Relaxed structures from a DFT study of Bi on Te's site in free-standing monolayer 2H-MoTe2

They can include metastable forms and reference structures, such as a clean host or a free molecule. Learned potentials proposed many of the starting structures, and made any amorphous part.

A slab (BiMo36Te71, charge +2, net moment 1 μB), relaxed in HSE06:
108
Lattice="21.0747 0 0 -10.5374 18.2512 0 0 0 20" pbc="T T F"
Te -0.002 2.028 8.008
Te 3.502 2.042 8.092
Te 7.025 2.031 8.115
Te 10.538 2.03 8.125
Te 14.05 2.035 8.111
Te 17.573 2.04 8.088
Te -1.763 5.059 8.093
Te 1.763 5.054 8.092
Te 5.27 5.071 8.114
Te 8.782 5.073 8.117
Te 12.293 5.071 8.113
Te 15.801 5.071 8.119
Te -3.515 8.111 8.107
Te -0.002 8.102 8.117
Te 3.515 8.11 8.115
Te 7.028 8.111 8.117
Te 10.536 8.11 8.123
Te 14.048 8.113 8.116
Te -5.273 11.151 8.121
Te -1.757 11.151 8.114
Te 1.759 11.15 8.11
Te 5.27 11.153 8.124
Te 8.782 11.152 8.112
Te 12.294 11.151 8.116
Te -7.026 14.194 8.106
Te -3.514 14.196 8.115
Te 0 14.195 8.12
Te 3.515 14.197 8.11
Te 7.031 14.192 8.109
Te 10.536 14.19 8.117
Te -8.794 17.238 8.094
Te -5.277 17.241 8.117
Te -1.758 17.242 8.11
Te 1.759 17.239 8.11
Te 5.276 17.242 8.125
Te 8.797 17.242 8.088
Mo 3.48 0.024 9.887
Mo 7.022 0.001 9.903
Mo 14.044 0.013 9.903
Mo 17.605 0.025 9.887
Mo 0 0.084 9.86
Mo -1.685 3.001 9.86
Mo 1.677 2.997 9.861
Mo 5.253 3.04 9.899
Mo 12.301 3.049 9.909
Mo 15.825 3.032 9.899
Mo 8.775 3.051 9.909
Mo 0.005 6.043 9.887
Mo -3.505 6.08 9.898
Mo 3.503 6.071 9.899
Mo 7.023 6.082 9.909
Mo 10.542 6.078 9.911
Mo 14.042 6.087 9.908
Mo -5.264 9.114 9.908
Mo -1.763 9.119 9.902
Mo 1.755 9.122 9.903
Mo 5.273 9.116 9.908
Mo 8.779 9.133 9.91
Mo 12.294 9.126 9.91
Mo -7.032 12.178 9.907
Mo -3.513 12.167 9.905
Mo 0.007 12.158 9.904
Mo 3.506 12.174 9.905
Mo 7.035 12.171 9.907
Mo 10.536 12.159 9.906
Mo -8.78 15.218 9.896
Mo -5.278 15.207 9.902
Mo -1.761 15.22 9.904
Mo 1.763 15.214 9.904
Mo 5.278 15.198 9.902
Mo 8.782 15.23 9.897
Mo 0.002 18.242 9.906
Te 3.471 2.031 11.679
Te 7.013 2.029 11.694
Te 10.538 2.027 11.692
Te 14.061 2.032 11.698
Te 17.604 2.03 11.682
Te -1.739 5.038 11.675
Te 1.738 5.034 11.679
Te 5.263 5.067 11.694
Te 8.78 5.072 11.703
Te 12.296 5.069 11.706
Te 15.808 5.068 11.687
Te -3.507 8.102 11.699
Te -0.002 8.09 11.679
Te 3.507 8.102 11.693
Te 7.026 8.11 11.702
Te 10.536 8.111 11.698
Te 14.051 8.112 11.701
Te -1.755 11.149 11.693
Te 1.758 11.148 11.698
Te -5.271 11.152 11.692
Te 5.268 11.155 11.691
Te 8.782 11.156 11.705
Te 12.294 11.155 11.7
Te -7.031 14.205 11.699
Te -3.516 14.199 11.693
Te 0 14.195 11.688
Te 3.517 14.2 11.698
Te 7.035 14.203 11.696
Te 10.537 14.198 11.686
Te -5.289 17.246 11.678
Te -1.761 17.241 11.699
Te 1.762 17.238 11.698
Te 5.287 17.248 11.67
Te -8.801 17.268 11.674
Te 8.804 17.272 11.681
Bi -0.003 2.027 11.992

A slab (BiMo36Te71, charge -1), relaxed in r2SCAN+rVV10:
108
Lattice="21.2375 0 0 -10.6187 18.3922 0 0 0 20" pbc="T T F"
Te -0.001 2.042 8.144
Te 3.539 2.033 8.117
Te 7.076 2.039 8.115
Te 10.621 2.041 8.114
Te 14.166 2.039 8.122
Te 17.699 2.034 8.127
Te -1.762 5.114 8.118
Te 1.765 5.116 8.114
Te 5.304 5.103 8.112
Te 8.848 5.103 8.11
Te 12.395 5.103 8.113
Te 15.938 5.103 8.119
Te -3.536 8.174 8.112
Te 0.001 8.181 8.107
Te 3.538 8.176 8.11
Te 7.077 8.173 8.11
Te 10.62 8.172 8.11
Te 14.162 8.171 8.111
Te -5.312 11.241 8.111
Te -1.771 11.245 8.107
Te 1.77 11.246 8.108
Te 5.31 11.243 8.113
Te 8.847 11.243 8.116
Te 12.386 11.242 8.115
Te -7.083 14.308 8.119
Te -3.543 14.308 8.112
Te 0 14.31 8.109
Te 3.541 14.309 8.116
Te 7.078 14.31 8.125
Te 10.615 14.312 8.127
Te -8.846 17.371 8.127
Te -5.312 17.368 8.118
Te -1.77 17.371 8.112
Te 1.773 17.371 8.117
Te 5.311 17.37 8.126
Te 8.841 17.372 8.132
Mo -1.774 3.071 9.907
Mo 1.778 3.072 9.901
Mo 5.31 3.062 9.907
Mo 8.85 3.061 9.905
Mo 12.39 3.061 9.909
Mo 15.93 3.063 9.916
Mo -3.536 6.136 9.909
Mo 3.54 6.136 9.903
Mo 7.079 6.128 9.901
Mo 10.62 6.126 9.901
Mo 14.162 6.129 9.906
Mo 0.002 6.152 9.911
Mo -5.307 9.198 9.904
Mo -1.767 9.205 9.903
Mo 1.769 9.205 9.902
Mo 5.308 9.198 9.903
Mo 8.849 9.194 9.903
Mo 12.39 9.194 9.903
Mo -7.079 12.261 9.908
Mo -3.54 12.264 9.903
Mo -0.001 12.268 9.901
Mo 3.538 12.264 9.906
Mo 7.076 12.26 9.912
Mo 10.617 12.26 9.911
Mo -8.847 15.325 9.918
Mo -5.307 15.324 9.91
Mo -1.77 15.327 9.904
Mo 1.767 15.327 9.908
Mo 5.303 15.326 9.918
Mo 8.844 15.326 9.922
Mo -7.068 18.385 9.92
Mo -3.537 18.386 9.909
Mo -0.001 18.39 9.907
Mo 3.538 18.388 9.916
Mo 7.066 18.386 9.929
Mo 10.619 18.386 9.913
Te 3.526 2.043 11.706
Te 7.076 2.041 11.699
Te 10.618 2.042 11.7
Te 14.162 2.043 11.707
Te 17.716 2.045 11.714
Te -1.755 5.105 11.704
Te 1.763 5.105 11.7
Te 5.306 5.107 11.695
Te 8.848 5.106 11.695
Te 12.391 5.108 11.697
Te 15.936 5.11 11.702
Te -3.534 8.178 11.698
Te 0.002 8.189 11.701
Te 3.536 8.176 11.696
Te 7.078 8.171 11.694
Te 10.619 8.17 11.694
Te 14.162 8.173 11.696
Te -5.308 11.24 11.697
Te -1.77 11.245 11.695
Te 1.767 11.244 11.696
Te 5.305 11.237 11.7
Te 8.847 11.235 11.701
Te 12.389 11.236 11.7
Te -7.078 14.304 11.706
Te -3.538 14.304 11.699
Te -0.003 14.306 11.698
Te 3.533 14.302 11.704
Te 7.076 14.304 11.711
Te 10.618 14.305 11.709
Te -8.853 17.383 11.713
Te -5.303 17.366 11.708
Te -1.769 17.368 11.701
Te 1.766 17.369 11.704
Te 5.301 17.365 11.717
Te 8.855 17.384 11.717
Bi 0.005 2.051 11.893

A slab (BiMo36Te71, charge -1), relaxed in HSE06:
108
Lattice="21.0747 0 0 -10.5374 18.2512 0 0 0 20" pbc="T T F"
Te 0.001 2.03 8.141
Te 3.52 2.021 8.126
Te 7.028 2.026 8.137
Te 10.537 2.027 8.14
Te 14.047 2.026 8.135
Te 17.556 2.022 8.124
Te -1.752 5.081 8.127
Te 1.754 5.081 8.128
Te 5.267 5.069 8.137
Te 8.781 5.069 8.142
Te 12.294 5.069 8.142
Te 15.809 5.07 8.136
Te -3.51 8.117 8.138
Te 0.001 8.12 8.134
Te 3.511 8.116 8.138
Te 7.023 8.112 8.143
Te 10.538 8.112 8.145
Te 14.052 8.113 8.143
Te -5.266 11.155 8.141
Te -1.755 11.158 8.14
Te 1.755 11.157 8.14
Te 5.267 11.155 8.14
Te 8.78 11.155 8.141
Te 12.296 11.155 8.142
Te -7.019 14.195 8.136
Te -3.508 14.195 8.139
Te 0 14.196 8.139
Te 3.509 14.195 8.137
Te 7.021 14.195 8.134
Te 10.539 14.198 8.134
Te -8.77 17.236 8.125
Te -5.261 17.234 8.133
Te -1.753 17.235 8.138
Te 1.753 17.235 8.137
Te 5.262 17.234 8.13
Te 8.772 17.237 8.124
Mo 1.766 3.048 9.9
Mo 5.272 3.039 9.918
Mo 8.782 3.039 9.927
Mo 12.293 3.039 9.926
Mo 15.803 3.039 9.916
Mo 19.31 3.047 9.899
Mo -3.51 6.089 9.918
Mo 0.001 6.1 9.919
Mo 3.511 6.089 9.919
Mo 7.024 6.083 9.926
Mo 10.538 6.083 9.929
Mo 14.052 6.083 9.926
Mo -5.266 9.129 9.927
Mo -1.754 9.133 9.925
Mo 1.755 9.133 9.925
Mo 5.266 9.129 9.927
Mo 8.781 9.127 9.929
Mo 12.295 9.127 9.929
Mo -7.021 12.169 9.926
Mo -3.509 12.17 9.927
Mo 0 12.171 9.928
Mo 3.511 12.17 9.926
Mo 7.022 12.169 9.925
Mo 10.538 12.17 9.924
Mo -8.775 15.209 9.916
Mo -5.262 15.208 9.923
Mo -1.753 15.209 9.927
Mo 1.754 15.208 9.926
Mo 5.262 15.209 9.92
Mo 8.777 15.21 9.914
Mo -7.011 18.244 9.917
Mo -3.507 18.247 9.923
Mo 0 18.249 9.926
Mo 3.509 18.247 9.921
Mo 7.011 18.244 9.915
Mo 10.538 18.242 9.898
Te 3.498 2.025 11.7
Te 7.02 2.025 11.709
Te 10.538 2.026 11.713
Te 14.056 2.025 11.707
Te 17.577 2.025 11.698
Te -1.746 5.058 11.699
Te 1.747 5.059 11.701
Te 5.26 5.065 11.705
Te 8.779 5.068 11.713
Te 12.297 5.067 11.712
Te 15.816 5.064 11.703
Te -3.507 8.109 11.71
Te 0 8.115 11.711
Te 3.508 8.109 11.71
Te 7.022 8.111 11.712
Te 10.538 8.113 11.714
Te 14.054 8.111 11.712
Te -5.267 11.156 11.714
Te -1.755 11.155 11.714
Te 1.756 11.156 11.713
Te 5.268 11.156 11.713
Te 8.781 11.159 11.711
Te 12.294 11.159 11.711
Te -7.025 14.203 11.708
Te -3.511 14.197 11.713
Te 0.001 14.197 11.715
Te 3.513 14.197 11.711
Te 7.026 14.203 11.706
Te 10.537 14.207 11.701
Te -5.265 17.236 11.708
Te -1.755 17.237 11.713
Te 1.757 17.237 11.711
Te 5.267 17.236 11.706
Te -8.786 17.252 11.698
Te 8.786 17.252 11.696
Bi 0 2.027 11.876

A slab (BiMo36Te71, charge -2, net moment 1 μB), relaxed in r2SCAN+rVV10:
108
Lattice="21.2375 0 0 -10.6187 18.3922 0 0 0 20" pbc="T T F"
Te -0.001 2.037 8.135
Te 3.542 2.031 8.12
Te 7.077 2.035 8.128
Te 10.618 2.036 8.131
Te 14.156 2.034 8.128
Te 17.693 2.03 8.118
Te -1.766 5.109 8.118
Te 1.763 5.111 8.12
Te 5.303 5.101 8.126
Te 8.844 5.101 8.134
Te 12.388 5.101 8.134
Te 15.932 5.099 8.13
Te -3.539 8.169 8.129
Te -0.001 8.173 8.123
Te 3.536 8.17 8.129
Te 7.075 8.169 8.133
Te 10.617 8.169 8.135
Te 14.158 8.169 8.133
Te -5.311 11.235 8.133
Te -1.771 11.235 8.13
Te 1.769 11.236 8.13
Te 5.308 11.236 8.132
Te 8.847 11.238 8.136
Te 12.388 11.238 8.132
Te -7.078 14.303 8.131
Te -3.538 14.299 8.129
Te 0 14.298 8.13
Te 3.538 14.299 8.131
Te 7.076 14.301 8.128
Te 10.617 14.308 8.13
Te -8.841 17.367 8.118
Te -5.306 17.364 8.124
Te -1.769 17.362 8.131
Te 1.768 17.362 8.13
Te 5.305 17.363 8.128
Te 8.84 17.367 8.12
Mo 1.772 3.061 9.898
Mo 5.306 3.058 9.915
Mo 8.847 3.054 9.922
Mo 12.388 3.054 9.922
Mo 15.928 3.05 9.915
Mo 19.461 3.062 9.899
Mo -3.533 6.124 9.915
Mo -0.004 6.138 9.916
Mo 3.536 6.126 9.914
Mo 7.071 6.123 9.92
Mo 10.616 6.123 9.923
Mo 14.16 6.124 9.921
Mo -5.308 9.191 9.922
Mo -1.767 9.193 9.919
Mo 1.766 9.193 9.919
Mo 5.304 9.193 9.922
Mo 8.845 9.191 9.924
Mo 12.388 9.193 9.923
Mo -7.08 12.259 9.922
Mo -3.539 12.257 9.921
Mo -0.001 12.256 9.921
Mo 3.538 12.256 9.922
Mo 7.075 12.261 9.923
Mo 10.62 12.262 9.922
Mo -8.847 15.33 9.916
Mo -5.304 15.324 9.919
Mo -1.769 15.318 9.921
Mo 1.767 15.32 9.922
Mo 5.307 15.32 9.921
Mo 8.841 15.327 9.916
Mo -7.07 18.379 9.916
Mo -3.54 18.383 9.919
Mo 0 18.384 9.922
Mo 3.535 18.385 9.92
Mo 7.069 18.383 9.918
Mo 10.619 18.382 9.9
Te 3.519 2.036 11.702
Te 7.07 2.035 11.709
Te 10.617 2.035 11.713
Te 14.163 2.035 11.712
Te 17.717 2.036 11.706
Te -1.758 5.087 11.705
Te 1.757 5.088 11.702
Te 5.297 5.098 11.707
Te 8.842 5.1 11.71
Te 12.39 5.101 11.711
Te 15.937 5.096 11.704
Te -3.535 8.162 11.708
Te -0.001 8.17 11.712
Te 3.533 8.163 11.709
Te 7.073 8.167 11.711
Te 10.617 8.169 11.712
Te 14.16 8.167 11.712
Te -5.31 11.235 11.711
Te -1.771 11.233 11.712
Te 1.768 11.233 11.712
Te 5.307 11.235 11.713
Te 8.848 11.239 11.711
Te 12.388 11.239 11.713
Te -7.081 14.309 11.708
Te -3.54 14.299 11.712
Te -0.001 14.298 11.713
Te 3.538 14.3 11.713
Te 7.08 14.307 11.713
Te 10.618 14.314 11.706
Te -8.857 17.385 11.706
Te -5.308 17.365 11.711
Te -1.771 17.363 11.711
Te 1.769 17.364 11.713
Te 5.307 17.365 11.71
Te 8.856 17.385 11.705
Bi -0.001 2.039 11.882

A slab (BiMo36Te71, charge +1, net moment 2 μB), relaxed in rev-vdW-DF2:
108
Lattice="21.2289 0 0 -10.6145 18.3848 0 0 0 20" pbc="T T F"
Te 0 2.042 8.003
Te 7.079 2.046 8.09
Te 10.615 2.044 8.103
Te 14.151 2.046 8.091
Te 3.529 2.054 8.075
Te 17.699 2.053 8.076
Te -1.774 5.093 8.075
Te 1.775 5.094 8.075
Te 5.312 5.11 8.095
Te 8.848 5.109 8.094
Te 12.381 5.108 8.095
Te 15.917 5.109 8.096
Te -3.542 8.171 8.09
Te 0 8.165 8.101
Te 3.542 8.172 8.091
Te 7.079 8.173 8.095
Te 10.614 8.171 8.101
Te 14.15 8.172 8.095
Te -5.309 11.234 8.103
Te -1.769 11.234 8.092
Te 1.77 11.234 8.093
Te 5.309 11.235 8.104
Te 8.845 11.232 8.096
Te 12.383 11.232 8.095
Te -7.078 14.296 8.091
Te -3.54 14.3 8.092
Te 0 14.3 8.104
Te 3.54 14.3 8.093
Te 7.078 14.296 8.092
Te 10.614 14.293 8.097
Te -8.86 17.365 8.076
Te -5.313 17.366 8.101
Te -1.77 17.364 8.092
Te 1.77 17.364 8.093
Te 5.313 17.366 8.103
Te 8.859 17.365 8.077
Mo 3.505 0.019 9.89
Mo 7.079 0.007 9.904
Mo 14.15 0.008 9.905
Mo 17.724 0.019 9.892
Mo 0 0.078 9.868
Mo -1.701 3.025 9.868
Mo 1.701 3.025 9.867
Mo 5.296 3.059 9.897
Mo 8.839 3.071 9.909
Mo 12.391 3.07 9.909
Mo 15.933 3.059 9.899
Mo -3.528 6.121 9.898
Mo 0 6.09 9.89
Mo 3.528 6.121 9.898
Mo 7.082 6.132 9.907
Mo 10.614 6.126 9.91
Mo 14.147 6.132 9.907
Mo -1.777 9.191 9.904
Mo 1.776 9.191 9.904
Mo 5.309 9.183 9.909
Mo 8.844 9.193 9.911
Mo 12.386 9.193 9.911
Mo 15.92 9.183 9.909
Mo 0 12.248 9.907
Mo 10.614 12.249 9.908
Mo -3.533 12.259 9.907
Mo 3.533 12.26 9.908
Mo 7.085 12.259 9.91
Mo 14.144 12.259 9.909
Mo -8.846 15.333 9.899
Mo -5.313 15.315 9.905
Mo -1.777 15.325 9.907
Mo 1.777 15.325 9.908
Mo 5.312 15.315 9.906
Mo 8.846 15.333 9.9
Mo 0 18.379 9.907
Te 3.502 2.047 11.7
Te 7.067 2.045 11.717
Te 10.614 2.043 11.714
Te 14.162 2.046 11.719
Te 17.727 2.047 11.701
Te -1.754 5.074 11.7
Te 1.754 5.074 11.7
Te 5.305 5.106 11.709
Te 8.845 5.107 11.723
Te 12.384 5.108 11.724
Te 15.924 5.106 11.709
Te -3.535 8.162 11.718
Te 0 8.152 11.698
Te 3.535 8.162 11.718
Te 7.077 8.17 11.724
Te 10.615 8.171 11.72
Te 14.152 8.17 11.724
Te -5.307 11.235 11.714
Te -1.769 11.231 11.72
Te 1.769 11.231 11.72
Te 5.307 11.235 11.715
Te 8.846 11.234 11.725
Te 12.383 11.235 11.724
Te -7.083 14.306 11.718
Te -3.542 14.301 11.72
Te 0 14.299 11.711
Te 3.541 14.301 11.721
Te 7.083 14.306 11.72
Te 10.615 14.301 11.71
Te -8.866 17.393 11.701
Te -5.323 17.373 11.699
Te -1.773 17.366 11.72
Te 1.772 17.366 11.72
Te 5.323 17.373 11.7
Te 8.867 17.393 11.701
Bi 0 2.043 11.997

A slab (BiMo36Te71, net moment 1 μB), relaxed in rev-vdW-DF2:
108
Lattice="21.2289 0 0 -10.6145 18.3848 0 0 0 20" pbc="T T F"
Te 0.002 2.044 8.052
Te 7.078 2.045 8.095
Te 10.614 2.044 8.096
Te 14.146 2.043 8.086
Te 17.681 2.04 8.058
Te 3.542 2.055 8.081
Te -1.758 5.086 8.103
Te 1.781 5.107 8.078
Te 5.317 5.113 8.089
Te 8.85 5.109 8.095
Te 12.385 5.109 8.096
Te 15.925 5.103 8.097
Te -3.535 8.165 8.098
Te 0.002 8.167 8.095
Te 3.541 8.173 8.094
Te 7.081 8.174 8.094
Te 10.619 8.173 8.1
Te 14.157 8.171 8.103
Te -5.308 11.234 8.104
Te -1.772 11.231 8.1
Te 1.766 11.234 8.091
Te 5.307 11.235 8.095
Te 8.847 11.235 8.093
Te 12.386 11.238 8.102
Te -7.08 14.305 8.096
Te -3.543 14.3 8.099
Te -0.005 14.297 8.096
Te 3.532 14.296 8.086
Te 7.072 14.293 8.084
Te 10.612 14.303 8.095
Te -8.859 17.384 8.102
Te -5.311 17.368 8.094
Te -1.772 17.362 8.092
Te 1.763 17.361 8.088
Te 5.303 17.361 8.093
Te 8.837 17.356 8.055
Mo 3.546 0.03 9.899
Mo 7.077 0 9.903
Mo 14.143 0.003 9.896
Mo 17.713 0.011 9.884
Mo 21.16 0.045 9.869
Mo 15.931 3.045 9.895
Mo 19.468 2.984 9.869
Mo 1.749 3.058 9.888
Mo 5.307 3.074 9.899
Mo 8.846 3.068 9.905
Mo 12.387 3.066 9.904
Mo -3.533 6.12 9.903
Mo 0.032 6.121 9.9
Mo 3.545 6.125 9.898
Mo 7.083 6.133 9.904
Mo 10.617 6.129 9.908
Mo 14.153 6.123 9.908
Mo -5.301 9.188 9.913
Mo -1.767 9.186 9.908
Mo 1.77 9.195 9.903
Mo 5.311 9.192 9.904
Mo 8.847 9.195 9.907
Mo 12.387 9.194 9.912
Mo -7.077 12.264 9.912
Mo -3.538 12.257 9.91
Mo 0 12.254 9.906
Mo 3.534 12.257 9.901
Mo 7.079 12.258 9.902
Mo 10.609 12.26 9.906
Mo -8.851 15.328 9.901
Mo -5.313 15.327 9.907
Mo -1.772 15.323 9.906
Mo 1.769 15.321 9.901
Mo 5.304 15.311 9.895
Mo 8.833 15.338 9.892
Mo -0.002 18.381 9.903
Te 7.072 2.046 11.711
Te 10.615 2.041 11.712
Te 14.156 2.039 11.711
Te 17.705 2.025 11.713
Te 3.525 2.059 11.712
Te -1.742 5.058 11.681
Te 1.777 5.091 11.714
Te 5.312 5.111 11.712
Te 8.847 5.108 11.718
Te 12.385 5.105 11.719
Te 15.929 5.093 11.71
Te -3.529 8.156 11.721
Te 0.006 8.163 11.712
Te 3.538 8.167 11.71
Te 7.078 8.173 11.717
Te 10.616 8.173 11.718
Te 14.157 8.167 11.72
Te -5.307 11.236 11.72
Te -1.768 11.231 11.717
Te 1.769 11.234 11.716
Te 5.306 11.237 11.711
Te 8.844 11.238 11.717
Te 12.381 11.241 11.719
Te -7.085 14.315 11.719
Te -3.542 14.303 11.717
Te 0 14.3 11.713
Te 3.537 14.299 11.711
Te 7.075 14.304 11.709
Te 10.605 14.312 11.707
Te -8.876 17.409 11.68
Te -5.313 17.373 11.712
Te -1.771 17.365 11.716
Te 1.768 17.362 11.712
Te 5.312 17.366 11.69
Te 8.837 17.382 11.714
Bi 0.007 2.046 11.948

A slab (BiMo36Te71, charge -1), relaxed in rev-vdW-DF2:
108
Lattice="21.2289 0 0 -10.6145 18.3848 0 0 0 20" pbc="T T F"
Te 0 2.043 8.113
Te 3.542 2.036 8.096
Te 7.078 2.04 8.101
Te 10.615 2.041 8.103
Te 14.153 2.039 8.102
Te 17.688 2.035 8.098
Te -1.764 5.114 8.096
Te 1.765 5.114 8.095
Te 5.304 5.105 8.101
Te 8.845 5.105 8.105
Te 12.386 5.105 8.105
Te 15.927 5.104 8.102
Te -3.535 8.174 8.101
Te 0 8.178 8.096
Te 3.536 8.175 8.101
Te 7.074 8.172 8.105
Te 10.615 8.172 8.107
Te 14.156 8.171 8.105
Te -5.305 11.237 8.103
Te -1.767 11.239 8.101
Te 1.769 11.239 8.101
Te 5.306 11.237 8.104
Te 8.845 11.239 8.106
Te 12.385 11.239 8.106
Te -7.073 14.301 8.102
Te -3.535 14.299 8.101
Te 0.001 14.3 8.101
Te 3.536 14.3 8.102
Te 7.074 14.302 8.103
Te 10.614 14.305 8.103
Te -8.838 17.365 8.098
Te -5.302 17.361 8.097
Te -1.766 17.362 8.101
Te 1.768 17.362 8.102
Te 5.303 17.361 8.099
Te 8.837 17.365 8.1
Mo 1.775 3.068 9.894
Mo 5.309 3.06 9.906
Mo 8.846 3.061 9.912
Mo 12.384 3.06 9.913
Mo 15.921 3.06 9.908
Mo 19.455 3.068 9.895
Mo -3.534 6.133 9.906
Mo 0.001 6.146 9.909
Mo 3.535 6.133 9.906
Mo 7.074 6.127 9.911
Mo 10.615 6.127 9.914
Mo 14.156 6.127 9.912
Mo -5.303 9.196 9.912
Mo -1.766 9.2 9.909
Mo 1.767 9.2 9.909
Mo 5.304 9.196 9.912
Mo 8.844 9.194 9.914
Mo 12.386 9.194 9.914
Mo -7.072 12.259 9.913
Mo -3.535 12.259 9.911
Mo 0 12.261 9.911
Mo 3.536 12.259 9.912
Mo 7.073 12.259 9.914
Mo 10.615 12.26 9.913
Mo -8.84 15.322 9.908
Mo -5.299 15.32 9.91
Mo -1.766 15.32 9.911
Mo 1.767 15.32 9.912
Mo 5.3 15.32 9.912
Mo 8.841 15.322 9.909
Mo -7.061 18.377 9.91
Mo -3.533 18.38 9.91
Mo 0 18.382 9.912
Mo 3.534 18.38 9.911
Mo 7.062 18.377 9.913
Mo 10.615 18.38 9.897
Te 3.522 2.04 11.713
Te 7.071 2.04 11.718
Te 10.615 2.041 11.721
Te 14.158 2.04 11.72
Te 17.708 2.041 11.716
Te -1.757 5.096 11.714
Te 1.758 5.096 11.713
Te 5.298 5.102 11.714
Te 8.843 5.105 11.72
Te 12.387 5.105 11.72
Te 15.932 5.103 11.715
Te -3.531 8.169 11.718
Te 0.001 8.178 11.72
Te 3.532 8.169 11.718
Te 7.073 8.17 11.72
Te 10.615 8.171 11.721
Te 14.157 8.17 11.72
Te -5.304 11.237 11.721
Te -1.767 11.238 11.721
Te 1.768 11.237 11.721
Te 5.305 11.237 11.722
Te 8.845 11.239 11.721
Te 12.385 11.24 11.721
Te -7.074 14.306 11.719
Te -3.535 14.3 11.721
Te 0 14.3 11.722
Te 3.536 14.299 11.722
Te 7.076 14.306 11.721
Te 10.616 14.31 11.717
Te -8.849 17.38 11.715
Te -5.301 17.361 11.721
Te -1.768 17.362 11.721
Te 1.768 17.362 11.722
Te 5.302 17.361 11.724
Te 8.851 17.38 11.717
Bi 0.001 2.045 11.905
